Relaxed crystal structures

Sc3Ir4Ga (Pmmm), relaxed in r2SCAN:
{"group": "Pmmm", "cell": {"a": 3.224, "b": 4.427, "c": 8.853}, "sites": [["Sc", "1a", 0, 0, 0], ["Sc", "2r", 0, 0.5, 0.2573], ["Ir", "1f", 0.5, 0.5, 0], ["Ir", "1h", 0.5, 0.5, 0.5], ["Ir", "2s", 0.5, 0, 0.2595], ["Ga", "1c", 0, 0, 0.5]]}

Sc3CrC4 (Immm), no spin, relaxed in r2SCAN:
{"group": "Immm", "cell": {"a": 3.411, "b": 4.41, "c": 12.001}, "sites": [["Sc", "2a", 0, 0, 0], ["Sc", "4j", 0.5, 0, 0.3107], ["Cr", "2c", 0.5, 0.5, 0], ["C", "8l", 0, 0.3344, 0.3763]]}

LiSc3Ga4 (I4/mmm), relaxed in r2SCAN:
{"group": "I4/mmm", "cell": {"a": 4.661, "c": 13.196}, "sites": [["Li", "2a", 0, 0, 0], ["Sc", "2b", 0, 0, 0.5], ["Sc", "4e", 0, 0, 0.248], ["Ga", "8g", 0, 0.5, 0.1196]]}

Sc3Rh4Cd (R-3m), relaxed in r2SCAN:
{"group": "R-3m", "cell": {"a": 4.529, "c": 22.1}, "sites": [["Sc", "3a", 0, 0, 0], ["Sc", "6c", 0, 0, 0.2457], ["Rh", "6c", 0, 0, 0.121], ["Rh", "6c", 0, 0, 0.3729], ["Cd", "3b", 0, 0, 0.5]]}

Sc3MgIr4 (R-3m), relaxed in r2SCAN:
{"group": "R-3m", "cell": {"a": 4.5, "c": 22.004}, "sites": [["Sc", "3a", 0, 0, 0], ["Sc", "6c", 0, 0, 0.2471], ["Mg", "3b", 0, 0, 0.5], ["Ir", "6c", 0, 0, 0.1243], ["Ir", "6c", 0, 0, 0.3746]]}
